Relaxed structures from a DFT study of one Cr atom on free-standing pristine monolayer 1H-WS2

They can include metastable forms and reference structures, such as a clean host or a free molecule. Learned potentials proposed many of the starting structures, and made any amorphous part.

A slab (CrS54W27), relaxed in r2SCAN+rVV10:
82
Lattice="14.2655 8.2362 0 -14.2655 8.2362 0 0 0 17" pbc="T T F"
S -0.103 4.067 6.477
S -12.393 8.881 6.477
S 3.122 3.647 6.665
S 4.745 6.444 6.725
S 1.576 6.62 6.667
S -9.342 9.058 6.668
S -7.909 11.891 6.725
S -7.888 6.359 6.806
S -4.751 6.374 6.846
S 7.929 6.423 6.809
S -1.652 6.49 6.809
S -6.287 9.121 6.786
S -3.174 9.169 6.826
S -0.035 9.229 6.806
S 3.157 9.234 6.786
S 6.328 9.17 6.807
S -4.758 11.899 6.807
S 1.547 11.938 6.846
S 4.756 11.906 6.826
S 3.197 14.564 6.809
S -3.208 3.583 6.923
S 11.096 6.444 6.933
S 9.531 9.155 6.933
S -1.608 11.928 6.855
S 7.928 11.882 6.855
S -0.099 14.67 6.923
S -1.425 1.022 7.313
W 0.79 2.301 7.645
W 4.729 4.575 8.239
W 1.547 4.809 8.176
W -10.925 9.938 8.177
W -1.64 4.65 8.347
W 7.89 4.566 8.34
W -9.469 7.305 8.337
W 6.302 7.317 8.34
W -0.006 7.387 8.337
W 3.157 7.376 8.304
W -7.897 10.05 8.304
W 1.609 15.495 8.348
W -4.778 4.566 8.443
W -6.335 7.31 8.379
W -3.19 7.35 8.403
W -4.764 10.066 8.375
W -1.608 10.092 8.402
W 1.566 10.098 8.379
W 4.738 10.081 8.375
W 7.867 10.058 8.42
W -3.219 12.788 8.42
W -0.033 12.819 8.443
W 3.173 12.801 8.403
W 6.339 12.801 8.402
W 9.448 7.3 8.455
W 12.599 7.275 8.625
W 11.002 10.041 8.625
Cr -0.532 1.539 9.363
S 3.115 3.643 9.7
S 0.05 3.727 9.752
S -12.611 9.183 9.752
S 6.266 3.658 9.851
S -11.066 6.416 9.933
S -7.926 6.409 9.943
S -1.574 6.448 9.933
S 4.703 6.365 9.85
S 7.823 6.361 9.941
S 1.593 6.466 9.886
S -9.467 9.15 9.886
S 6.269 9.116 9.945
S -6.356 9.157 9.92
S -0.01 9.171 9.943
S 3.154 9.156 9.92
S -4.834 11.874 9.945
S -3.176 3.735 10.031
S -4.773 6.424 9.974
S 9.322 9.113 10.049
S -3.192 9.171 9.965
S -1.623 11.889 9.992
S 1.579 11.894 9.974
S 4.749 11.889 9.965
S 7.887 11.89 9.992
S -3.31 14.52 10.049
S 0.049 14.622 10.031
S 12.157 8.864 10.523
